Relaxed structures from a DFT study of the gas-phase reaction Si(CH3)2(N(CH3)2)2 + cyclo[CH2SiH2CH2SiH2] → Si(CH3)2(N(CH3)2)(CH2SiH2CH2SiH2N(CH3)2); second reactant: a molecular model of a carbosilane ring of two Si, surface modeled: a low-k organosilicate

They can include metastable forms and fragments. Learned potentials proposed many of the starting structures.

A free molecule (8 C, 26 H, 2 N and 3 Si atoms, singlet), relaxed in ωB97X-D3(BJ):
39
pbc="F F F"
C 1.853 0.323 2.935
H 1.151 1.175 2.998
H 2.271 0.159 3.948
H 2.681 0.626 2.277
N 1.197 -0.865 2.422
C 0.094 -1.319 3.244
H -0.343 -2.239 2.831
H -0.707 -0.557 3.293
H 0.411 -1.531 4.284
Si 2.002 -1.875 1.277
H 1.401 -3.23 1.425
H 3.455 -1.939 1.62
C 1.891 -1.33 -0.5
H 2.683 -1.87 -1.047
H 0.923 -1.624 -0.935
Si 2.096 0.497 -0.821
H 3.319 0.986 -0.114
H 2.34 0.727 -2.275
C 0.609 1.487 -0.286
H 0.862 2.56 -0.343
H 0.395 1.265 0.77
Si -0.931 1.23 -1.315
C -0.614 1.733 -3.087
H 0.076 1.04 -3.593
H -1.545 1.786 -3.672
H -0.154 2.734 -3.106
C -2.3 2.304 -0.612
H -2.509 2.042 0.438
H -3.235 2.179 -1.182
H -2.027 3.372 -0.641
N -1.362 -0.453 -1.275
C -2.189 -1.035 -2.315
H -3.274 -0.898 -2.13
H -1.953 -0.591 -3.292
H -2.004 -2.122 -2.392
C -1.598 -1.057 0.024
H -0.939 -0.611 0.782
H -2.646 -0.938 0.368
H -1.381 -2.141 -0.001
